Relaxed point defects in InGa7O12 (P-1)

Each is one defect in a periodic cell, named by the atoms that it adds and removes. Nearby atoms may have rearranged, and its site needn't be the most stable one. Unless it was free, the lattice is the bulk crystal's, which may come from another functional.

In in place of one O atom (Ga42In7O71, charge +1), loosely relaxed in r2SCAN:
120
Lattice="-5.5299 1.9304 8.0028 -6.7356 5.2293 -8.0212 -10.6785 -7.115 -0.0168" pbc="T T T"
O -16.588 -2.506 -6.989
Ga -10.726 2.727 -6.354
Ga -12.623 0.022 -6.332
O -13.737 1.748 -6.218
O -14.306 -1.052 -5.878
Ga -17.831 -2.004 -5.686
In -15.677 0.694 -5.649
O -9.117 2.544 -5.505
O -14.933 -3.793 -5.099
O -11.825 3.378 -5.024
O -17.356 -0.391 -4.947
O -9.634 -0.481 -4.821
O -12.374 0.554 -4.475
Ga -14.304 -2.195 -4.407
Ga -5.698 2.233 -4.359
Ga -13.267 2.283 -4.329
O -6.988 3.862 -4.305
O -15.02 1.405 -3.737
O -7.422 1.388 -3.733
Ga -8.715 3.005 -3.68
O -12.681 -2.353 -3.64
Ga -18.459 0.279 -3.639
Ga -10.781 0.336 -3.627
O -9.606 4.742 -3.54
O -15.434 -1.422 -3.183
O -10.164 1.94 -2.958
O -2.585 1.927 -2.975
In -9.368 -2.425 -2.521
O -12.904 2.719 -2.491
O -5.33 2.67 -2.516
Ga -14.921 0.147 -2.367
Ga -7.239 0.155 -2.361
In -16.971 -2.595 -2.325
O -18.339 -0.86 -2.159
O -10.699 -0.813 -2.15
O -11.325 -3.442 -1.925
Ga -12.429 -1.851 -1.759
O -8.172 3.54 -1.761
O -15.802 3.552 -1.803
Ga -14.426 -4.619 -1.661
Ga -9.345 5.241 -1.691
Ga -11.3 2.543 -1.629
O -13.324 -0.184 -1.548
O -5.656 -0.188 -1.526
O -20.972 -0.138 -1.457
O -8.498 0.621 -1.067
O -16.134 0.711 -1.097
O -13.921 -2.935 -1.042
O -6.134 -2.936 -0.959
O -10.842 4.223 -0.966
Ga -11.452 -4.826 -0.584
In -9.091 -4.508 -0.352
O -8.95 -2.144 -0.39
Ga -15.592 2.341 -0.406
Ga -8.002 2.274 -0.389
O -16.613 -1.995 -0.334
Ga -10.006 -0.369 -0.289
Ga -17.568 -0.332 -0.317
O -18.8 1.337 -0.252
O -13.656 5.076 -0.277
Ga -2.423 -0.429 -0.235
O -11.205 1.321 -0.222
O -3.61 1.323 -0.201
O -19.323 -1.347 0.204
O -11.721 -1.319 0.195
O -4.115 -1.308 0.238
Ga -12.937 0.365 0.264
Ga -5.329 0.376 0.291
O -13.93 2.028 0.296
O -6.321 2.043 0.314
Ga -14.938 -2.297 0.365
Ga -7.229 -2.279 0.383
Ga -20.45 0.18 0.394
Ga -11.954 4.864 0.372
O -12.285 -4.138 0.938
O -14.407 -0.66 1.037
O -9.082 2.923 0.968
O -16.646 2.971 0.981
O -6.812 -0.632 1.052
O -9.631 0.191 1.511
O -17.238 0.254 1.483
Ga -11.66 -2.53 1.631
O -2.027 0.205 1.551
Ga -13.66 -5.222 1.711
Ga -10.574 1.898 1.674
O -11.758 3.617 1.747
Ga -8.621 4.566 1.662
O -14.827 -3.51 1.782
O -12.256 0.908 2.126
O -4.641 0.908 2.172
Ga -15.643 -0.088 2.284
In -13.646 2.638 2.289
In -6.007 2.618 2.339
Ga -8.032 -0.109 2.351
O -17.69 -2.662 2.482
O -10.027 -2.686 2.458
O -12.773 -1.902 2.991
O -7.572 1.479 3.155
O -10.296 2.453 3.526
O -13.352 -4.672 3.58
Ga -12.114 -0.263 3.567
Ga -4.487 -0.234 3.647
Ga -14.256 -2.964 3.676
O -15.529 -1.361 3.651
O -7.871 -1.364 3.711
O -15.968 -3.781 4.336
Ga -17.328 -2.162 4.282
Ga -9.592 -2.215 4.293
O -10.529 -0.529 4.436
Ga -8.703 2.2 4.416
O -13.182 0.47 4.87
O -5.589 0.479 4.929
O -11.045 -3.329 4.978
O -13.78 -2.424 5.609
In -7.181 -0.669 5.699
Ga -5.185 2.081 5.747
O -8.612 0.997 5.841
Ga -12.039 -2.66 6.335
Ga -10.253 0.046 6.283
O -6.62 2.483 6.859

In in place of one O atom (Ga42In7O71, charge +3), loosely relaxed in r2SCAN:
120
Lattice="-5.5299 1.9304 8.0028 -6.7356 5.2293 -8.0212 -10.6785 -7.115 -0.0168" pbc="T T T"
O -16.544 -2.519 -6.959
Ga -12.677 0.023 -6.372
Ga -10.737 2.714 -6.378
O -14.383 -1.017 -5.885
Ga -17.812 -1.98 -5.705
In -15.751 0.701 -5.664
O -9.136 2.512 -5.536
O -11.87 3.357 -5.069
O -14.874 -3.801 -5.043
O -17.329 -0.417 -4.862
O -9.62 -0.539 -4.792
O -12.408 0.54 -4.514
Ga -14.24 -2.182 -4.406
Ga -5.726 2.253 -4.442
O -7.007 3.86 -4.353
Ga -13.301 2.264 -4.344
O -7.434 1.378 -3.789
Ga -10.804 0.333 -3.669
O -15.044 1.384 -3.735
Ga -8.729 2.992 -3.715
O -12.623 -2.423 -3.551
Ga -18.436 0.331 -3.596
O -9.625 4.724 -3.563
O -15.351 -1.486 -3.126
O -10.166 1.915 -2.983
O -2.565 1.93 -2.775
In -9.245 -2.308 -2.61
O -5.534 2.659 -2.563
O -12.898 2.678 -2.503
In -17.028 -2.526 -2.404
Ga -14.921 0.135 -2.361
Ga -7.144 0.228 -2.371
O -10.692 -0.835 -2.171
O -18.359 -0.836 -2.14
O -15.787 3.571 -1.78
O -8.181 3.552 -1.786
O -11.173 -3.596 -1.744
Ga -12.36 -1.841 -1.723
Ga -4.061 2.417 -1.673
Ga -9.366 5.228 -1.713
Ga -11.288 2.522 -1.646
O -20.981 -0.159 -1.483
O -13.334 -0.233 -1.527
O -5.54 -0.1 -1.528
O -8.438 0.629 -1.081
O -16.163 0.694 -1.105
O -11.504 -6.386 -0.962
O -13.815 -3.137 -0.992
O -6.156 -2.894 -0.969
O -10.834 4.2 -0.985
Ga -12.388 -4.734 -0.799
In -9.565 -4.423 -0.434
O -8.981 -2.132 -0.425
O -16.576 -2.025 -0.377
Ga -15.627 2.319 -0.407
Ga -7.947 2.295 -0.414
Ga -17.579 -0.36 -0.309
Ga -9.969 -0.345 -0.298
O -13.582 5.117 -0.296
Ga -2.313 -0.427 -0.225
O -11.189 1.299 -0.238
O -18.898 1.371 -0.23
O -3.427 1.4 -0.234
O -19.319 -1.337 0.211
O -11.716 -1.344 0.185
O -4.074 -1.277 0.235
Ga -14.913 -2.334 0.346
Ga -20.467 0.206 0.34
Ga -5.322 0.315 0.349
Ga -12.931 0.357 0.268
O -13.957 2.001 0.29
O -6.225 2.046 0.263
Ga -7.273 -2.263 0.361
Ga -11.894 4.868 0.368
O -12.122 -4.201 0.99
O -14.408 -0.694 1.031
O -9.03 2.918 0.955
O -16.695 2.965 0.961
O -6.83 -0.635 1.056
O -17.275 0.241 1.486
O -9.621 0.187 1.511
O -2.028 0.201 1.574
O -7.144 -3.532 1.733
Ga -11.667 -2.52 1.652
Ga -10.537 1.904 1.66
O -11.733 3.602 1.724
Ga -8.612 4.571 1.661
Ga -13.596 -5.218 1.81
O -14.775 -3.52 1.793
O -12.228 0.913 2.109
O -4.61 0.9 2.15
Ga -15.661 -0.107 2.258
In -13.653 2.612 2.273
In -5.984 2.617 2.311
Ga -8.037 -0.108 2.378
O -17.692 -2.684 2.517
O -10.039 -2.682 2.488
O -12.754 -1.865 3.025
O -7.553 1.495 3.147
O -10.248 2.49 3.53
O -13.333 -4.641 3.628
Ga -4.507 -0.269 3.633
Ga -12.014 -0.232 3.552
Ga -14.242 -2.936 3.701
O -15.53 -1.356 3.672
O -7.858 -1.382 3.715
O -15.979 -3.788 4.334
Ga -17.263 -2.195 4.295
Ga -9.587 -2.213 4.325
O -10.432 -0.471 4.438
Ga -8.665 2.211 4.429
O -13.029 0.514 4.889
O -5.61 0.473 4.906
O -11.088 -3.261 5.026
O -13.886 -2.4 5.659
In -7.158 -0.711 5.711
Ga -5.191 2.058 5.728
O -8.504 1.045 5.888
Ga -10.205 0.07 6.3
Ga -12.14 -2.626 6.367

In in place of one O atom (Ga42In7O71, charge +5), loosely relaxed in r2SCAN:
120
Lattice="-5.5299 1.9304 8.0028 -6.7356 5.2293 -8.0212 -10.6785 -7.115 -0.0168" pbc="T T T"
O -16.501 -2.491 -6.967
O -11.286 1.033 -7.046
Ga -10.792 2.677 -6.328
Ga -12.722 0.075 -6.221
O -13.919 1.7 -6.169
O -14.386 -1.004 -5.889
Ga -17.774 -1.985 -5.703
O -9.16 2.49 -5.553
In -15.684 0.674 -5.42
O -11.889 3.374 -5.03
O -17.352 -0.399 -4.872
O -9.674 -0.524 -4.804
Ga -14.253 -2.202 -4.411
O -12.432 0.578 -4.414
Ga -5.701 2.221 -4.449
O -6.983 3.841 -4.373
Ga -13.304 2.325 -4.247
O -7.423 1.382 -3.78
Ga -8.712 2.989 -3.741
O -12.62 -2.386 -3.617
Ga -18.455 0.318 -3.56
Ga -10.795 0.388 -3.641
O -15.032 1.437 -3.58
O -9.592 4.721 -3.603
O -15.37 -1.441 -3.17
O -10.145 1.951 -2.962
O -13.14 -5.228 -2.785
In -9.287 -2.204 -2.778
O -5.447 2.637 -2.586
In -16.985 -2.583 -2.435
Ga -7.13 0.224 -2.365
O -12.881 2.743 -2.436
Ga -14.921 0.117 -2.283
O -10.678 -0.787 -2.16
O -18.29 -0.867 -2.123
O -11.185 -3.486 -1.853
Ga -12.343 -1.835 -1.763
O -8.148 3.533 -1.794
Ga -9.325 5.179 -1.756
Ga -3.989 2.358 -1.673
O -15.796 3.605 -1.725
O -20.868 -0.232 -1.55
Ga -11.262 2.55 -1.617
O -13.322 -0.246 -1.508
O -5.528 -0.088 -1.501
O -8.436 0.575 -1.062
O -16.202 0.671 -1.06
O -13.766 -3.159 -1.025
O -6.184 -2.862 -0.963
O -10.794 4.218 -0.961
O -10.887 -5.982 -0.913
Ga -12.294 -4.704 -0.83
In -9.511 -4.384 -0.748
O -9.01 -2.322 -0.409
O -16.495 -2.145 -0.392
Ga -15.681 2.321 -0.381
Ga -7.95 2.263 -0.422
Ga -17.463 -0.557 -0.304
Ga -10.008 -0.338 -0.295
O -3.228 1.376 -0.266
O -13.529 5.245 -0.308
O -11.194 1.313 -0.229
O -19.842 1.904 -0.234
Ga -2.465 -0.494 -0.123
O -19.239 -1.313 0.219
O -11.689 -1.337 0.179
Ga -14.811 -2.348 0.321
O -4.148 -1.312 0.281
Ga -20.452 0.143 0.302
Ga -12.933 0.372 0.275
O -14.01 2.001 0.31
O -6.227 2.003 0.254
Ga -7.314 -2.345 0.406
Ga -5.434 0.25 0.398
Ga -11.866 4.89 0.373
O -9.03 2.905 0.936
O -11.99 -4.203 0.963
O -14.437 -0.673 0.997
O -6.904 -0.703 1.081
O -17.352 0.326 1.381
O -9.651 0.156 1.521
Ga -11.571 -2.525 1.633
O -1.976 0.201 1.565
Ga -8.607 4.547 1.649
O -14.71 -3.558 1.733
Ga -10.535 1.902 1.651
O -11.735 3.611 1.718
Ga -13.528 -5.214 1.785
O -12.236 0.927 2.099
O -4.585 0.883 2.103
Ga -15.718 -0.051 2.176
In -13.642 2.608 2.283
In -5.964 2.606 2.285
Ga -8.077 -0.128 2.408
O -17.675 -2.69 2.465
O -9.979 -2.732 2.539
O -20.399 -1.88 2.932
O -12.704 -1.863 2.959
O -7.537 1.476 3.133
O -15.564 -1.324 3.544
Ga -11.999 -0.232 3.523
O -10.224 2.472 3.522
O -13.315 -4.636 3.605
Ga -14.232 -2.904 3.566
Ga -4.493 -0.244 3.627
O -7.871 -1.36 3.778
O -15.938 -3.768 4.246
Ga -17.253 -2.17 4.234
Ga -9.589 -2.201 4.4
Ga -8.63 2.2 4.418
O -10.445 -0.48 4.457
O -13.011 0.531 4.858
O -5.588 0.519 4.902
O -11.107 -3.283 5.115
O -13.919 -2.271 5.428
Ga -15.709 -5.019 5.627
In -7.146 -0.654 5.738
O -8.499 1.078 5.932
Ga -12.253 -2.5 6.269
Ga -10.228 0.074 6.308

In in place of one O atom (Ga42In7O71, charge +4, atomic moments summing to 0.8 μB), loosely relaxed in r2SCAN:
120
Lattice="-5.5299 1.9304 8.0028 -6.7356 5.2293 -8.0212 -10.6785 -7.115 -0.0168" pbc="T T T"
O -16.53 -2.504 -6.964
Ga -12.691 0.027 -6.379
Ga -10.738 2.713 -6.376
O -14.421 -1.015 -5.894
Ga -17.796 -1.985 -5.697
In -15.718 0.694 -5.536
O -9.135 2.512 -5.539
O -11.883 3.362 -5.08
O -17.349 -0.401 -4.871
O -9.619 -0.55 -4.777
O -12.421 0.551 -4.521
Ga -5.726 2.245 -4.451
Ga -14.257 -2.191 -4.41
O -7.001 3.855 -4.357
Ga -13.291 2.278 -4.32
O -7.434 1.368 -3.793
Ga -10.812 0.34 -3.673
O -15.033 1.411 -3.67
Ga -8.726 2.985 -3.717
O -12.634 -2.413 -3.574
Ga -18.443 0.34 -3.577
O -9.62 4.721 -3.569
O -15.37 -1.46 -3.152
O -10.167 1.916 -2.985
O -2.571 1.932 -2.757
In -9.252 -2.285 -2.637
O -5.548 2.655 -2.577
O -12.884 2.697 -2.492
In -17.026 -2.529 -2.408
Ga -7.141 0.223 -2.371
Ga -14.935 0.129 -2.322
O -10.696 -0.824 -2.171
O -18.354 -0.839 -2.135
O -11.202 -3.56 -1.787
O -8.173 3.539 -1.792
O -15.783 3.591 -1.762
Ga -12.365 -1.827 -1.746
Ga -9.354 5.211 -1.72
Ga -4.127 2.352 -1.643
Ga -11.274 2.527 -1.639
O -20.962 -0.16 -1.48
O -13.345 -0.24 -1.516
O -5.518 -0.074 -1.531
O -8.435 0.601 -1.071
O -16.189 0.703 -1.092
O -13.83 -3.156 -1.014
O -6.157 -2.892 -0.958
O -10.82 4.204 -0.978
O -11.365 -6.256 -0.937
Ga -12.453 -4.697 -0.864
In -9.703 -4.409 -0.482
O -9.03 -2.21 -0.411
O -16.552 -2.032 -0.388
Ga -15.637 2.327 -0.399
Ga -7.94 2.278 -0.422
Ga -17.566 -0.391 -0.3
Ga -9.996 -0.344 -0.301
O -13.554 5.164 -0.306
Ga -2.305 -0.414 -0.211
O -11.194 1.299 -0.234
O -18.956 1.389 -0.213
O -3.39 1.389 -0.223
O -19.296 -1.365 0.208
O -11.727 -1.347 0.184
O -4.073 -1.278 0.237
O -6.201 2.036 0.241
Ga -14.892 -2.33 0.337
Ga -20.434 0.152 0.34
Ga -12.936 0.361 0.275
O -13.967 2.002 0.292
Ga -7.305 -2.286 0.356
Ga -5.343 0.28 0.37
Ga -11.883 4.87 0.371
O -12.016 -4.198 0.927
O -9.022 2.895 0.95
O -14.412 -0.691 1.032
O -6.857 -0.658 1.049
O -16.708 2.965 0.969
O -17.293 0.243 1.485
O -9.637 0.164 1.514
O -1.999 0.214 1.567
O -7.197 -3.563 1.722
Ga -11.649 -2.509 1.658
Ga -10.536 1.897 1.657
O -11.73 3.6 1.717
Ga -8.611 4.541 1.662
Ga -13.568 -5.221 1.801
O -14.734 -3.534 1.767
O -12.231 0.915 2.114
O -4.598 0.892 2.142
Ga -15.669 -0.102 2.251
In -13.656 2.611 2.274
In -5.967 2.607 2.299
Ga -8.05 -0.115 2.381
O -17.683 -2.698 2.504
O -10.026 -2.709 2.502
O -20.403 -1.878 2.948
O -12.742 -1.866 3.032
O -7.548 1.491 3.135
O -10.236 2.493 3.523
O -13.321 -4.63 3.612
Ga -4.505 -0.27 3.631
Ga -12.009 -0.226 3.559
Ga -14.246 -2.932 3.682
O -15.527 -1.36 3.656
O -7.859 -1.382 3.725
O -15.974 -3.787 4.315
Ga -17.267 -2.184 4.268
Ga -9.59 -2.195 4.354
O -10.419 -0.452 4.442
Ga -8.653 2.21 4.42
O -13.012 0.494 4.918
O -5.602 0.483 4.903
O -11.103 -3.245 5.042
O -13.935 -2.411 5.693
In -7.148 -0.699 5.717
Ga -5.155 2.063 5.707
O -8.473 1.076 5.904
Ga -10.198 0.077 6.314
Ga -12.174 -2.616 6.379
